Relaxed surfaces of SiMgZn4Ru30 (P-1)

Miller indices refer to the conventional cell with roughly a = 5.4 Å, b = 7.2 Å, c = 25.7 Å, alpha = 90.4°, beta = 89.9°, gamma = 100.9°. A slab's termination, or an adsorbate's site, needn't be the most stable one. Unless it was free, the lattice is the bulk crystal's, which may come from another functional.

A (001) slab with OH added as an adsorbate (HMg4ORu120Si4Zn16), relaxed in r2SCAN with the first 72 atoms held:
146
Lattice="4.0676 7.0537 0 -6.7934 7.0537 0 0 0 38.0216" pbc="T T F"
Mg -5.413 7.763 5.855
Mg 0.017 7.763 5.855
Zn -2.692 3.14 6.089
Zn 0.003 3.11 6.081
Zn -4.084 5.35 6.071
Zn -1.319 5.351 6.072
Zn 1.346 5.35 6.071
Zn -4.055 10.194 6.089
Zn -1.36 10.164 6.081
Zn -2.682 12.405 6.072
Si -2.698 7.802 6.287
Si 2.733 7.802 6.287
Ru 0.015 1.485 8.224
Ru -5.415 6.175 8.239
Ru -2.703 6.185 8.204
Ru 0.015 6.175 8.239
Ru 2.727 6.185 8.204
Ru -4.059 8.539 8.221
Ru -1.348 8.539 8.224
Ru 1.371 8.539 8.221
Ru -1.339 3.834 8.262
Ru 1.37 3.823 8.268
Ru -2.702 10.888 8.262
Ru 0.007 10.876 8.268
Ru -2.699 3.047 10.343
Ru 0.014 3.047 10.333
Ru -4.06 5.4 10.315
Ru -1.343 5.407 10.319
Ru 1.37 5.4 10.315
Ru -5.417 7.742 10.323
Ru 0.014 7.742 10.323
Ru -2.705 7.754 10.316
Ru 2.726 7.754 10.316
Ru -4.062 10.101 10.343
Ru -1.349 10.101 10.333
Ru -2.706 12.461 10.319
Ru 0.018 1.48 12.432
Ru -1.343 3.838 12.438
Ru 1.372 3.835 12.435
Ru -5.416 6.184 12.436
Ru -2.704 6.187 12.426
Ru 0.014 6.184 12.436
Ru 2.727 6.187 12.426
Ru -4.063 8.532 12.432
Ru -1.345 8.533 12.432
Ru 1.368 8.532 12.432
Ru -2.706 10.892 12.438
Ru 0.009 10.889 12.435
Ru -2.7 3.047 14.574
Ru 0.015 3.047 14.573
Ru -4.058 5.399 14.576
Ru -1.345 5.4 14.578
Ru 1.372 5.399 14.576
Ru -5.42 7.749 14.575
Ru -2.703 7.75 14.576
Ru 0.011 7.749 14.575
Ru 2.727 7.75 14.576
Ru -4.063 10.101 14.574
Ru -1.348 10.101 14.573
Ru -2.708 12.454 14.578
Ru 0.016 1.483 16.703
Ru -1.343 3.834 16.703
Ru 1.373 3.834 16.702
Ru -5.416 6.185 16.702
Ru -2.702 6.186 16.7
Ru 0.014 6.185 16.702
Ru 2.728 6.186 16.7
Ru -4.06 8.537 16.703
Ru -1.347 8.537 16.703
Ru 1.37 8.537 16.703
Ru -2.706 10.888 16.703
Ru 0.01 10.888 16.702
Ru 0.016 3.049 18.821
Ru -2.699 3.05 18.823
Ru -4.059 5.4 18.822
Ru -1.343 5.4 18.822
Ru 1.371 5.4 18.822
Ru -5.418 7.751 18.824
Ru -2.703 7.752 18.823
Ru 0.012 7.75 18.824
Ru 2.727 7.752 18.823
Ru -4.062 10.103 18.823
Ru -1.347 10.103 18.821
Ru -2.706 12.454 18.821
Ru 0.02 1.48 20.948
Ru -5.415 6.183 20.948
Ru 0.014 6.183 20.948
Ru -1.345 8.533 20.948
Ru 1.369 8.536 20.947
Ru -1.343 3.833 20.952
Ru 1.374 3.832 20.951
Ru -2.701 6.182 20.95
Ru 2.73 6.182 20.952
Ru -4.06 8.534 20.951
Ru -2.704 10.886 20.953
Ru 0.011 10.887 20.951
Ru -2.699 3.047 23.098
Ru 0.012 3.048 23.087
Ru -4.055 5.4 23.102
Ru -1.346 5.398 23.099
Ru 1.372 5.402 23.094
Ru -5.414 7.747 23.096
Ru -2.703 7.746 23.089
Ru 0.013 7.748 23.094
Ru 2.726 7.751 23.084
Ru -4.061 10.1 23.09
Ru -1.341 10.1 23.09
Ru -2.705 12.454 23.093
Ru 0.019 1.475 25.194
Ru -1.344 3.833 25.21
Ru 1.373 3.827 25.181
Ru -5.411 6.18 25.212
Ru -2.701 6.186 25.217
Ru 0.015 6.178 25.212
Ru 2.73 6.192 25.199
Ru -4.055 8.532 25.211
Ru -1.352 8.528 25.202
Ru 1.375 8.53 25.202
Ru -2.7 10.882 25.196
Ru 0.015 10.885 25.201
Ru 0.02 3.041 27.261
Ru -2.692 3.053 27.298
Ru -4.054 5.394 27.341
Ru -1.344 5.395 27.336
Ru 1.381 5.389 27.294
Ru 0.01 7.75 27.287
Ru -5.42 7.76 27.31
Ru -2.701 7.755 27.293
Ru 2.738 7.753 27.269
Ru -4.057 10.11 27.262
Ru -1.355 10.098 27.264
Ru -2.709 12.449 27.293
Si -5.434 6.18 29.213
Si 0.036 6.173 29.208
Zn 1.379 3.737 29.437
Zn 1.386 8.514 29.403
Zn -2.701 10.822 29.446
Zn -0.005 1.511 29.455
Zn -1.262 3.743 29.466
Zn -4.033 8.577 29.452
Zn -1.368 8.569 29.454
Zn -0.051 10.77 29.458
Mg 2.733 6.154 29.67
Mg -2.703 6.182 29.763
O -2.701 4.537 30.828
H -2.702 4.281 31.753

A (001) slab with OH added as an adsorbate (HMg4ORu120Si4Zn16), relaxed in r2SCAN with the first 72 atoms held:
146
Lattice="4.0676 7.0537 0 -6.7934 7.0537 0 0 0 38.0216" pbc="T T F"
Mg -5.413 7.763 5.855
Mg 0.017 7.763 5.855
Zn -2.692 3.14 6.089
Zn 0.003 3.11 6.081
Zn -4.084 5.35 6.071
Zn -1.319 5.351 6.072
Zn 1.346 5.35 6.071
Zn -4.055 10.194 6.089
Zn -1.36 10.164 6.081
Zn -2.682 12.405 6.072
Si -2.698 7.802 6.287
Si 2.733 7.802 6.287
Ru 0.015 1.485 8.224
Ru -5.415 6.175 8.239
Ru -2.703 6.185 8.204
Ru 0.015 6.175 8.239
Ru 2.727 6.185 8.204
Ru -4.059 8.539 8.221
Ru -1.348 8.539 8.224
Ru 1.371 8.539 8.221
Ru -1.339 3.834 8.262
Ru 1.37 3.823 8.268
Ru -2.702 10.888 8.262
Ru 0.007 10.876 8.268
Ru -2.699 3.047 10.343
Ru 0.014 3.047 10.333
Ru -4.06 5.4 10.315
Ru -1.343 5.407 10.319
Ru 1.37 5.4 10.315
Ru -5.417 7.742 10.323
Ru 0.014 7.742 10.323
Ru -2.705 7.754 10.316
Ru 2.726 7.754 10.316
Ru -4.062 10.101 10.343
Ru -1.349 10.101 10.333
Ru -2.706 12.461 10.319
Ru 0.018 1.48 12.432
Ru -1.343 3.838 12.438
Ru 1.372 3.835 12.435
Ru -5.416 6.184 12.436
Ru -2.704 6.187 12.426
Ru 0.014 6.184 12.436
Ru 2.727 6.187 12.426
Ru -4.063 8.532 12.432
Ru -1.345 8.533 12.432
Ru 1.368 8.532 12.432
Ru -2.706 10.892 12.438
Ru 0.009 10.889 12.435
Ru -2.7 3.047 14.574
Ru 0.015 3.047 14.573
Ru -4.058 5.399 14.576
Ru -1.345 5.4 14.578
Ru 1.372 5.399 14.576
Ru -5.42 7.749 14.575
Ru -2.703 7.75 14.576
Ru 0.011 7.749 14.575
Ru 2.727 7.75 14.576
Ru -4.063 10.101 14.574
Ru -1.348 10.101 14.573
Ru -2.708 12.454 14.578
Ru 0.016 1.483 16.703
Ru -1.343 3.834 16.703
Ru 1.373 3.834 16.702
Ru -5.416 6.185 16.702
Ru -2.702 6.186 16.7
Ru 0.014 6.185 16.702
Ru 2.728 6.186 16.7
Ru -4.06 8.537 16.703
Ru -1.347 8.537 16.703
Ru 1.37 8.537 16.703
Ru -2.706 10.888 16.703
Ru 0.01 10.888 16.702
Ru -2.7 3.05 18.821
Ru 0.016 3.051 18.82
Ru -4.06 5.401 18.821
Ru -1.343 5.401 18.82
Ru 1.371 5.401 18.821
Ru -5.418 7.751 18.822
Ru -2.704 7.753 18.82
Ru 0.013 7.752 18.822
Ru 2.726 7.753 18.821
Ru -4.063 10.105 18.821
Ru -1.347 10.104 18.821
Ru -2.706 12.455 18.822
Ru 0.019 1.481 20.945
Ru 1.373 3.835 20.949
Ru -5.416 6.186 20.947
Ru -2.701 6.186 20.949
Ru 0.013 6.186 20.946
Ru 2.729 6.186 20.948
Ru -4.061 8.536 20.947
Ru -1.345 8.534 20.946
Ru 1.368 8.537 20.949
Ru -2.705 10.887 20.949
Ru -1.343 3.834 20.951
Ru 0.01 10.889 20.951
Ru -2.701 3.05 23.091
Ru 0.015 3.046 23.084
Ru -4.059 5.403 23.09
Ru -1.345 5.403 23.092
Ru 1.372 5.403 23.088
Ru -5.417 7.751 23.097
Ru -2.704 7.753 23.086
Ru 0.013 7.751 23.099
Ru 2.726 7.756 23.082
Ru -4.062 10.101 23.088
Ru -1.348 10.099 23.086
Ru -2.708 12.457 23.089
Ru 0.014 1.475 25.207
Ru -1.341 3.839 25.196
Ru 1.376 3.833 25.184
Ru -5.416 6.185 25.202
Ru -2.703 6.197 25.197
Ru 0.016 6.179 25.203
Ru 2.725 6.196 25.193
Ru -4.058 8.531 25.205
Ru -1.347 8.526 25.203
Ru 1.371 8.535 25.212
Ru -2.705 10.888 25.188
Ru 0.006 10.892 25.196
Ru 0.015 3.049 27.262
Ru -2.698 3.059 27.254
Ru -4.054 5.401 27.309
Ru -1.35 5.398 27.302
Ru 1.378 5.392 27.296
Ru 0.015 7.747 27.327
Ru -5.42 7.752 27.323
Ru -2.705 7.764 27.291
Ru 2.725 7.759 27.284
Ru -4.059 10.11 27.257
Ru -1.354 10.098 27.268
Ru -2.716 12.457 27.283
Si -5.461 6.106 29.211
Si 0.04 6.085 29.22
Zn -1.332 3.773 29.446
Zn -4.132 8.627 29.449
Zn -1.28 8.623 29.45
Zn 0.012 10.818 29.446
Zn -2.704 10.88 29.412
Zn -0.023 1.535 29.458
Zn 1.357 3.772 29.451
Zn 1.408 8.588 29.461
Mg -2.704 6.147 29.697
Mg 2.719 6.185 29.676
O -2.709 7.779 30.783
H -2.707 8.008 31.717
